Relaxed structures: amorphous Ge50Se38Te12

A learned potential made each cell by melting and quenching, and DFT then relaxed it at 0 K.

A cell of the glass, with its volume free (Ge50Se38Te12), relaxed in r2SCAN+rVV10:
100
Lattice="13.9435 0 0 0 13.9435 0 0 0 13.9435" pbc="T T T"
Se 2.266 2.086 0.098
Ge 9.15 0.322 0.408
Se 9.5 2.691 0.649
Ge 7.186 3.076 0.581
Se 6.731 5.4 0.898
Ge 0.839 7.703 0.882
Te 3.471 12.543 1.062
Ge 5.96 11.563 1.175
Se 11.111 13.245 1.388
Ge 12.902 0.902 1.465
Ge 0.252 4.319 1.57
Se 0.425 9.925 1.556
Te 3.019 6.63 1.769
Ge 7.277 13.632 1.986
Se 5.959 1.719 2.093
Se 10.17 9.046 2.318
Ge 6.529 9.198 2.262
Se 12.347 2.967 2.562
Se 13.412 6.521 2.684
Ge 4.047 8.833 2.687
Ge 2.36 10.69 2.735
Ge 2.899 1.285 2.766
Se 9.782 5.361 3.169
Te 0.592 13.741 3.163
Ge 7.51 6.375 3.251
Ge 11.168 7.257 3.435
Ge 10.163 1.338 3.939
Ge 10.129 10.937 3.94
Se 12.583 11 4.221
Se 2.406 3.238 4.265
Te 5.892 4.387 4.289
Se 8.208 13.65 4.273
Se 6.694 10.462 4.396
Te 4.299 13.52 4.811
Ge 0.174 2.193 4.947
Se 3.676 8.004 4.962
Ge 2.84 11.311 5.353
Ge 7.095 1.827 5.544
Se 9.238 3.05 5.662
Se 11.655 0.589 5.908
Ge 5.511 9.129 5.928
Ge 11.314 7.739 5.973
Te 13.651 4.871 6.2
Se 9.722 9.617 6.208
Ge 12.628 12.276 6.19
Ge 3.516 1.877 6.401
Ge 5.407 5.594 6.548
Se 6.982 7.452 6.73
Ge 1.118 12.647 6.696
Ge 5.94 12.672 6.977
Se 1.243 1.097 7.126
Se 10.041 6.19 7.244
Te 13.584 8.587 7.204
Se 4.603 10.644 7.556
Ge 3.147 6.137 7.717
Ge 11.123 10.995 7.686
Ge 10.392 2.084 7.782
Ge 11.625 4.42 7.785
Se 6.83 4.258 8.147
Ge 7.052 1.685 8.379
Ge 0.452 6.281 8.524
Se 2.655 3.869 8.59
Se 9.861 12.845 8.585
Te 4.817 0.332 8.887
Se 1.69 11.813 8.888
Ge 12.053 0.219 9.34
Ge 12.518 9.822 9.35
Se 4.728 7.142 9.52
Se 7.811 10.063 9.539
Se 12.258 5.597 9.877
Ge 13.551 12.069 10.051
Ge 5.849 4.995 10.271
Se 9.514 3.793 10.541
Ge 3.842 3.509 10.658
Ge 9.046 11.811 10.711
Ge 7.912 2.006 10.768
Ge 8.59 8.103 10.784
Se 1.215 8.376 10.784
Se 0.581 1.546 10.94
Ge 10.994 8.727 10.972
Ge 4.605 10.765 11.172
Ge 0.342 4.726 11.321
Ge 8.091 5.615 11.333
Ge 3.296 7.416 11.498
Se 11.427 0.658 11.648
Ge 2.938 1.158 11.744
Ge 9.12 0.118 11.842
Se 10.817 10.93 11.978
Ge 2.903 12.371 12.335
Se 6.191 2.5 12.418
Ge 0.077 6.978 12.485
Te 0.334 11.979 12.596
Te 6.459 12.098 12.594
Te 3.169 5.103 12.703
Se 4.138 9.079 12.942
Se 11.87 7.869 13.013
Ge 13.936 1.794 13.255
Se 12.854 3.993 13.277
Te 7.971 8.519 13.284
Ge 8.969 6.078 13.702

A cell of the glass, with its volume free (Ge50Se38Te12), relaxed in r2SCAN+rVV10:
100
Lattice="14.0461 0 0 0 14.0461 0 0 0 14.0461" pbc="T T T"
Ge 6.761 3.078 0.216
Se 5.332 13.827 0.186
Ge 12.151 7.201 0.516
Se 11.804 0.888 0.565
Ge 9.645 10.316 0.622
Te 0.759 4.005 0.694
Ge 10.693 4.852 0.694
Se 1.495 13.701 0.85
Ge 3.271 3.29 0.891
Te 8.089 5.28 1.046
Ge 3.066 7.882 1.165
Ge 0.709 10.116 1.243
Se 4.445 5.418 1.369
Te 7.26 11.167 2.044
Ge 3.65 13.239 2.074
Se 10.501 8.149 2.196
Te 12.548 11.367 2.218
Te 0.444 7.627 2.277
Ge 10.832 1.498 2.629
Te 8.187 1.711 2.608
Ge 3.417 1.678 2.902
Se 11.43 3.857 2.888
Se 4.217 9.008 3.008
Ge 2.678 10.852 3.023
Ge 13.855 13.621 3.283
Ge 7.92 13.301 3.533
Se 1.134 2.157 3.624
Ge 11.811 9.39 3.849
Ge 9.189 4.393 3.974
Ge 11.724 0.183 4.507
Se 4.875 2.817 4.479
Se 5.78 13.089 4.61
Se 7.963 9.378 4.687
Se 10.616 6.421 5.069
Ge 9.729 12.926 5.145
Se 6.886 5.825 5.216
Ge 10.05 10.49 5.211
Se 3.357 5.978 5.329
Ge 13.876 9.192 5.363
Se 2.8 11.445 5.367
Ge 0.82 12.775 5.405
Ge 8.563 7.393 5.784
Ge 5.563 1.011 5.954
Ge 1.175 2.889 5.955
Se 13.003 3.802 5.966
Ge 11.71 1.757 6.522
Te 9.41 3.173 6.538
Ge 1.28 7.091 6.53
Se 13.207 11.397 6.499
Ge 5.221 6.722 6.641
Se 5.127 9.038 6.918
Ge 1.326 0.61 6.953
Ge 3.229 4.035 6.981
Ge 7.75 1.219 7.252
Se 12.779 8.037 7.427
Ge 11.303 6.058 7.55
Ge 9.412 13.452 7.611
Ge 9.712 10.195 7.687
Te 3.813 0.534 7.847
Ge 2.935 8.726 7.89
Se 7.872 11.617 8.2
Te 8.927 7.714 8.364
Se 1.501 5.434 8.469
Se 5.33 5.654 8.797
Se 2.895 11.014 8.751
Ge 12.494 1.928 9.013
Se 0.29 0.242 9.096
Ge 13.915 11.412 9.192
Se 6.936 2.129 9.353
Ge 3.303 6.78 9.455
Se 11.258 10.83 9.461
Ge 11.81 8.394 10.031
Te 10.704 0.385 10.337
Se 10.055 4.375 10.421
Te 0.363 8.845 10.484
Ge 8.962 2.29 10.597
Se 5.515 12.92 10.722
Se 5.693 9.088 10.823
Ge 4.216 10.899 10.755
Se 1.979 3.071 10.983
Ge 12.156 3.346 11.279
Ge 8.994 10.052 11.372
Se 13.094 5.653 11.593
Se 5.713 3.98 11.958
Se 13.695 12.412 11.979
Te 2.872 6.858 12.1
Ge 4.021 0.127 12.153
Ge 1.133 4.854 12.33
Ge 3.76 2.623 12.499
Se 11.253 9.303 12.565
Se 8.768 12.194 12.672
Ge 1.915 12.838 12.738
Ge 13.652 10.02 12.78
Se 2.964 10.685 12.796
Se 8.563 1.808 12.983
Ge 5.371 6.152 13.203
Ge 10.867 2.74 13.379
Se 8.228 8.561 13.382
Ge 5.811 9.1 13.359
Ge 6.549 11.678 13.554

A cell of the glass, with its volume free (Ge50Se38Te12), relaxed in r2SCAN+rVV10:
100
Lattice="14.0168 0 0 0 14.0168 0 0 0 14.0168" pbc="T T T"
Ge 10.284 0.134 0.005
Ge 2.697 1.684 0.019
Se 2.342 7.581 0.246
Se 3.254 4.109 0.284
Te 8.802 11.012 0.278
Ge 6.465 12.984 0.589
Se 9.453 4.583 1.039
Ge 12.485 8.556 0.96
Ge 0.631 4.669 1.089
Se 6.404 7.001 1.105
Ge 2.785 12.525 1.283
Te 0.389 1.674 1.5
Ge 8.298 2.445 1.81
Te 4.429 10.46 1.846
Te 4.21 0.592 1.975
Ge 0.775 8.034 2.041
Se 10.449 1.395 2.488
Se 0.976 11.885 2.706
Ge 10.838 7.895 2.795
Ge 9.303 9.965 2.841
Ge 9.189 6.005 3.119
Se 1.074 5.956 3.195
Ge 2.136 9.82 3.164
Se 11.009 11.666 3.178
Se 6.712 2.978 3.395
Se 7.405 13.054 3.469
Ge 9.665 13.546 3.78
Se 4.891 7.266 4.062
Ge 1.668 1.662 4.166
Se 10.379 4.448 4.473
Ge 7.087 6.412 4.603
Ge 7.839 10.981 4.745
Se 11.991 7.996 4.889
Se 13.309 2.296 4.997
Te 3.226 3.627 5.203
Se 2.268 9.52 5.536
Se 5.575 11.009 5.578
Ge 8.169 2.769 5.678
Ge 0.248 4.474 5.798
Ge 11.919 5.772 5.843
Ge 4.537 8.859 5.79
Se 8.31 8.051 5.929
Te 1.972 13.587 5.869
Ge 13.152 13.896 5.865
Se 9.867 0.114 6.068
Te 5.974 0.854 6.292
Se 6.739 4.87 6.555
Se 11.529 10.906 6.678
Ge 9.326 11.827 6.702
Ge 4.004 2.323 7.344
Ge 8.141 6.488 7.801
Ge 10.418 5.466 7.902
Se 9.961 3.127 7.983
Se 13.839 7.829 7.994
Ge 4.549 8.016 8.121
Se 12.645 0.321 8.296
Ge 2.208 0.767 8.284
Te 3.106 5.832 8.321
Te 0.219 3.77 8.427
Se 0.731 11.562 8.542
Ge 12.405 11.995 8.65
Ge 6.314 13.794 8.661
Ge 8.025 11.96 8.918
Ge 5.147 3.919 8.969
Se 4.057 13.055 9.123
Ge 6.629 7.663 9.385
Ge 0.933 9.378 9.383
Se 10.169 9.165 9.54
Se 3.375 9.557 9.532
Ge 11.799 2.981 9.696
Ge 13.722 6.094 9.768
Ge 7.905 9.7 10.041
Te 7.016 1.711 10.226
Se 11.29 5.584 10.157
Se 9.469 12.979 10.531
Se 3.418 2.752 10.57
Ge 11.099 11.17 10.611
Ge 2.961 6.633 10.963
Ge 5.505 6.583 11.339
Ge 4.217 13.606 11.544
Se 0.076 9.46 11.633
Ge 13.655 13.601 11.629
Se 0.115 3.836 11.993
Ge 2.475 4.41 12.017
Se 6.83 4.678 12.018
Ge 5.115 1.863 12.193
Ge 0.575 7.103 12.256
Se 5.803 12.019 12.329
Ge 7.746 9.306 12.534
Te 1.959 12.542 12.567
Se 9.396 7.52 12.668
Se 11.093 2.146 12.892
Ge 13.468 1.709 12.975
Ge 11.462 10.345 13.045
Ge 5.647 8.235 13.192
Ge 3.554 9.612 13.332
Ge 7.931 5.955 13.676
Se 7.628 1.264 13.892
Se 12.65 6.467 13.856
Te 12.689 12.534 13.953

A cell of the glass, with its volume free (Ge50Se38Te12), relaxed in r2SCAN+rVV10:
100
Lattice="13.9239 0 0 0 13.9239 0 0 0 13.9239" pbc="T T T"
Ge 1.39 6.301 0.524
Te 9.338 3.931 0.594
Se 10.071 7.861 0.623
Te 1.277 12.349 0.61
Se 1.904 2.897 1.027
Ge 10.371 1.061 1.415
Ge 2.266 10.051 1.419
Ge 6.624 12.735 1.367
Se 7.632 10.383 1.587
Se 11.329 12.425 1.855
Ge 13.404 5.909 2.047
Ge 3.352 0.177 2.114
Ge 11.346 4.427 2.202
Se 3.145 6.472 2.256
Se 7.061 6.908 2.301
Se 12.817 8.223 2.437
Ge 13.651 12.987 2.748
Ge 7.716 4.397 2.819
Se 12.271 2.257 2.929
Se 5.582 1.545 2.971
Ge 2.629 4.034 3.138
Ge 9.254 7.919 3.071
Ge 1.02 8.985 3.38
Te 4.279 11.804 3.461
Te 8.289 13.261 3.781
Ge 8.672 2.008 4.118
Se 0.374 5.095 4.136
Ge 10.516 11.666 4.149
Te 1.689 1.033 4.189
Te 9.919 5.362 4.209
Se 0.188 11.048 4.321
Ge 2.133 6.996 4.644
Ge 5.41 3.231 4.773
Ge 5.746 13.726 4.878
Ge 11.086 1.749 5.072
Se 11.832 13.367 5.448
Ge 2.406 12.372 5.471
Te 5.408 6.03 5.581
Se 7.075 10.034 5.739
Ge 3.447 2.082 5.945
Se 7.326 2.228 6.206
Te 3.144 9.671 6.332
Se 12.643 2.76 6.623
Ge 12.151 6.249 6.569
Ge 5.449 8.411 6.598
Se 9.993 7.967 6.787
Se 0.105 7.893 6.989
Ge 12.433 9.99 7.005
Te 1.999 3.976 7.121
Ge 9.364 3.583 7.197
Ge 6.369 12.09 7.302
Se 3.805 0.2 7.434
Ge 8.446 9.636 7.743
Se 0.267 11.863 7.681
Ge 3.883 5.738 7.912
Ge 11.782 12.742 8.127
Se 8.723 11.95 8.232
Ge 11.926 1.34 8.468
Se 8.114 5.355 8.471
Ge 1.73 0.86 8.784
Se 9.604 1.718 8.813
Ge 6.378 8.673 8.917
Te 5.279 3.666 9.001
Se 11.968 5.553 8.985
Ge 3.158 9.226 9.022
Ge 9.845 6.953 9.216
Se 5.229 10.777 9.348
Ge 13.6 7.458 9.493
Se 11.822 9.365 9.465
Ge 1.48 11.089 9.615
Ge 3.111 2.621 10.15
Se 13.23 2.256 10.31
Ge 6.181 0.644 10.409
Se 2.167 13.099 10.66
Ge 6.951 4.925 10.817
Se 5.916 7.359 10.765
Ge 13.306 10.617 10.895
Se 1.814 4.396 11.135
Se 12.012 12.601 11.11
Se 7.707 2.186 11.564
Ge 11.219 3.365 11.759
Se 7.889 10.256 11.787
Ge 6.828 12.464 11.931
Ge 13.719 0.315 12.03
Se 3.015 8.691 12.016
Te 4.131 1.291 12.235
Ge 11.207 7.22 12.318
Se 12.658 5.36 12.713
Se 12.93 9.266 12.908
Se 4.759 12.071 13.233
Ge 2.655 4.522 13.342
Te 5.246 4.997 13.393
Se 11.926 1.643 13.454
Ge 6.229 2.409 13.579
Ge 1.246 8.614 13.622
Ge 6.758 8.995 13.605
Se 8.467 13.381 13.61
Ge 4.349 9.748 13.785
Ge 7.901 6.721 13.861
Ge 9.531 11.031 13.856

A cell of the glass, with its volume free (Ge50Se38Te12), relaxed in r2SCAN+rVV10:
100
Lattice="14.0033 0 0 0 14.0033 0 0 0 14.0033" pbc="T T T"
Se 8.441 1.966 0.152
Ge 5.301 13.535 0.223
Ge 7.742 13.677 0.289
Ge 11.917 8.611 0.461
Se 13.531 4.158 0.593
Se 0.556 7.903 0.631
Te 12.301 0.256 0.973
Te 1.121 12.247 1.189
Ge 4.076 5.849 1.326
Ge 2.886 8.213 1.534
Ge 3.26 10.75 1.504
Ge 6.611 5.031 1.833
Te 10.655 6.221 2.097
Se 4.646 0.605 2.188
Ge 9 8.287 2.201
Ge 0.025 5.926 2.365
Se 12.207 9.968 2.538
Se 2.39 4.568 2.634
Se 6.753 7.537 2.592
Te 8.353 12.654 2.61
Se 10.737 2.697 2.87
Ge 8.708 4.115 3.255
Se 4.138 11.219 3.716
Ge 10.43 9.372 3.933
Ge 5.74 13.257 3.959
Ge 2.296 13.119 4.081
Te 2.247 8.132 4.205
Ge 9.242 0.702 4.287
Se 7.037 2.506 4.385
Se 0.358 2.072 4.658
Ge 10.93 6.893 4.721
Te 11.824 13.271 4.703
Ge 2.563 5.492 4.929
Ge 11.861 2.384 5.159
Se 5.071 5.765 5.198
Se 3.737 0.69 5.321
Se 8.911 5.594 5.338
Te 12.861 5.205 5.354
Ge 4.604 8.257 5.839
Ge 10.432 11.091 5.752
Se 8.003 13.154 6.175
Se 1.625 12.002 6.383
Se 12.493 9.858 6.487
Ge 7.359 3.014 6.724
Ge 9.78 3.805 6.943
Ge 0.694 1.915 7.007
Ge 0.783 6.486 6.954
Se 8.341 9.057 6.959
Se 5.226 11.292 7.232
Ge 5.519 4.612 7.336
Ge 2.427 0.063 7.366
Ge 12.083 13.309 7.361
Ge 6.951 0.784 7.699
Se 3.596 3.196 7.665
Ge 11.13 7.983 7.775
Ge 1.416 4.174 7.904
Ge 7.485 6.867 7.931
Se 3.358 7.557 7.943
Ge 13.706 11.481 8.023
Ge 9.617 12.891 7.979
Se 12.595 1.518 8.123
Ge 4.821 13.477 8.236
Ge 8.655 10.593 8.791
Se 13.341 7.355 8.923
Te 9.541 5.456 9.107
Se 8.644 0.628 9.386
Ge 6.116 10.646 9.367
Se 2.386 10.495 9.749
Ge 5.483 5.156 9.806
Ge 12.487 5.199 9.806
Ge 4.338 8.831 9.764
Se 10.275 9.178 10
Te 1.736 0.261 10.099
Se 6.615 7.252 10.276
Se 1.172 4.364 10.362
Se 5.468 12.674 10.543
Se 11.799 12.792 10.455
Se 6.373 3.143 10.636
Ge 12.41 10.4 10.652
Ge 3.306 5.473 11.013
Ge 0.939 9.168 11.316
Ge 3.056 12.286 11.446
Te 11.65 2.352 11.63
Ge 13.814 13.36 11.683
Se 3.357 7.761 11.79
Se 12.007 6.279 12.025
Se 4.252 0.842 12.602
Se 9.174 12.855 12.567
Ge 0.585 11.24 12.829
Ge 0.403 5.88 12.907
Ge 13.885 1.444 13.091
Ge 5.78 2.901 13.06
Se 12.172 10.768 13.153
Ge 10.396 0.779 13.304
Te 3.289 4.223 13.302
Ge 11.188 4.4 13.582
Se 7.472 5.533 13.61
Ge 6.587 7.805 13.936
Te 8.945 9.342 13.875
Se 5.04 11.172 13.937

A cell of the glass, with its volume free (Ge50Se38Te12), relaxed in r2SCAN+rVV10:
100
Lattice="13.9398 0 0 0 13.9398 0 0 0 13.9398" pbc="T T T"
Se 0.553 1.574 0.12
Ge 6.708 5.484 0.18
Ge 4.011 2.42 0.482
Ge 11.679 5.83 0.579
Ge 11.915 12.065 0.728
Te 11.183 0.676 1.03
Ge 8.174 11.887 0.996
Ge 0.415 13.107 0.957
Se 7.729 1.688 1.351
Te 2.715 8.095 1.361
Se 5.754 11.392 1.451
Se 2.951 4.24 1.654
Se 13.49 4.755 1.778
Se 6.643 7.201 1.836
Se 4.214 0.924 2.294
Se 10.989 7.402 2.293
Ge 8.826 3.766 2.56
Ge 4.477 6.629 2.928
Ge 0.776 8.073 3.323
Se 13.668 10.218 3.292
Ge 12.862 6.407 3.369
Se 0.882 13.754 3.371
Ge 9.393 12.145 3.566
Se 8.492 9.738 3.724
Se 10.163 2.26 3.95
Se 6.236 3.756 3.852
Ge 13.035 1.775 4.237
Ge 4.057 2.492 4.172
Ge 4.031 8.706 4.385
Se 3.575 11.202 4.363
Se 7.399 13.41 4.384
Ge 1.075 11.708 4.6
Ge 2.819 4.838 4.756
Te 9.111 5.855 5.077
Se 0.601 3.727 5.394
Se 1.978 7.86 5.382
Ge 12.552 5.144 5.507
Ge 10.807 9.282 5.459
Se 4.477 0.829 5.834
Ge 7.48 9.762 5.869
Ge 10.501 3.691 5.964
Ge 7.032 4.626 5.956
Se 11.044 11.736 5.953
Ge 5.449 8.45 6.317
Ge 6.924 12.138 6.278
Se 12.757 0.967 6.563
Ge 4.451 11.751 6.63
Ge 0.417 11.855 7.018
Se 3.51 4.758 7.142
Ge 5.479 6.103 7.105
Ge 9.584 1.409 7.329
Ge 2.739 1.245 7.499
Se 9.096 9.04 7.465
Se 12.449 8.78 7.592
Te 7.114 2.681 7.685
Ge 12.555 6.39 7.672
Se 2.595 12.657 7.918
Ge 0.31 2.413 8.05
Ge 0.784 9.541 7.993
Se 4.622 9.816 8.086
Ge 10.246 11.219 8.287
Ge 2.351 7.527 8.452
Te 8.062 12.949 8.479
Se 10.648 5.495 8.844
Se 0.521 5.862 8.936
Ge 12.866 12.677 9.106
Te 6.578 6.397 9.434
Se 4.056 1.415 9.521
Ge 11.93 3.447 9.543
Se 10.142 1.787 9.754
Se 0.248 0.619 10.042
Ge 8.117 3.95 10.105
Se 0.443 10.873 10.172
Te 2.188 3.664 10.846
Ge 2.63 13.712 10.813
Se 11.613 8.068 10.989
Te 2.552 8.142 11.167
Ge 8.027 11.217 11.333
Ge 5.246 7.827 11.502
Te 5.265 11.197 11.488
Se 6.675 2.44 11.607
Ge 12.721 10.032 11.724
Ge 1.077 5.907 11.817
Se 12.127 3.754 12.099
Se 11.562 12.046 12.148
Ge 12.514 1.196 12.482
Te 8.672 5.967 12.464
Ge 2.516 1.659 12.588
Se 4.751 5.642 12.654
Ge 12.922 7.059 12.744
Se 7.809 13.244 12.848
Ge 9.187 1.456 13.221
Te 8.56 9.557 13.591
Ge 10.15 4.064 13.697
Se 13.75 9.147 13.659
Ge 5.838 9.444 13.681
Ge 4.772 12.939 13.666
Ge 6.314 3.039 13.881
Ge 2.542 5.841 13.87
Te 2.303 11.691 13.89
